Relaxed surfaces of TiGeSi (Cmcm)

Miller indices refer to the conventional cell with roughly a = 3.6 Å, b = 14.3 Å, c = 3.6 Å. A slab's termination, or an adsorbate's site, needn't be the most stable one. Unless it was free, the lattice is the bulk crystal's, which may come from another functional.

A (151) slab (12 Ge, 12 Si and 12 Ti atoms), relaxed in r2SCAN:
36
Lattice="5.0797 0 0 1.2119 9.4825 0 0 0 25.7649" pbc="T T F"
Ge 5.674 5.943 7.306
Ti 3.143 5.858 7.976
Si 1.9 8.151 8.267
Si 4.419 8.151 8.257
Ge 4.558 1.518 8.556
Ti 1.987 0.992 8.742
Ge 3.095 3.498 8.954
Ti 0.613 4.191 9.62
Si 1.877 6.476 10.123
Si 4.428 6.474 10.116
Ti 5.679 8.847 10.523
Ge 0.599 1.898 10.944
Ge 3.138 9.197 10.914
Ti 3.169 2.42 11.482
Si 1.89 4.724 11.936
Si 4.421 4.737 11.951
Ti 3.143 7.068 12.439
Ge 5.667 7.506 12.742
Ge 3.187 0.276 13.022
Ti 0.632 0.714 13.326
Si 4.434 3.044 13.814
Si 1.885 3.058 13.829
Ti 5.686 5.362 14.283
Ge 3.176 5.883 14.821
Ge 1.849 8.067 14.851
Ti 4.388 8.418 15.242
Si 1.898 1.306 15.642
Si 4.426 1.308 15.649
Ti 3.162 3.591 16.145
Ge 0.68 4.284 16.811
Ti 1.788 6.79 17.023
Ge 4.297 6.264 17.208
Si 3.087 9.114 17.498
Si 5.647 9.113 17.507
Ti 0.632 1.924 17.789
Ge 3.181 1.839 18.458

A (131) slab (10 Ge, 10 Si and 10 Ti atoms), relaxed in r2SCAN:
30
Lattice="5.0797 0 0 -1.3047 8.0073 0 0 0 23.977" pbc="T T F"
Ge 0.6 1.736 7.174
Ge 0.665 7.618 7.317
Si -0.655 4.622 7.521
Si 1.921 4.617 7.514
Ti 3.203 7.039 7.527
Ti 3.172 2.247 7.775
Ge 3.173 0.38 9.538
Ti 0.65 5.805 9.617
Si 1.91 3.413 9.734
Si 4.46 3.41 9.729
Ti 0.675 1.037 9.882
Ge 3.192 6.244 9.903
Ti 3.181 4.549 11.861
Ge -0.639 7.305 11.863
Si 1.921 2.183 11.983
Si 4.463 2.199 11.994
Ge 0.639 5.084 12.114
Ti 1.898 7.84 12.116
Ti 0.63 3.346 14.095
Ge 1.888 6.146 14.074
Si 1.925 0.972 14.248
Si 4.475 0.969 14.243
Ge 3.212 4.003 14.439
Ti -0.65 6.584 14.36
Ti 3.213 2.135 16.202
Ti 1.877 5.351 16.45
Si 0.655 7.767 16.456
Si 3.159 7.773 16.463
Ge -0.665 4.772 16.66
Ge 0.704 2.646 16.803
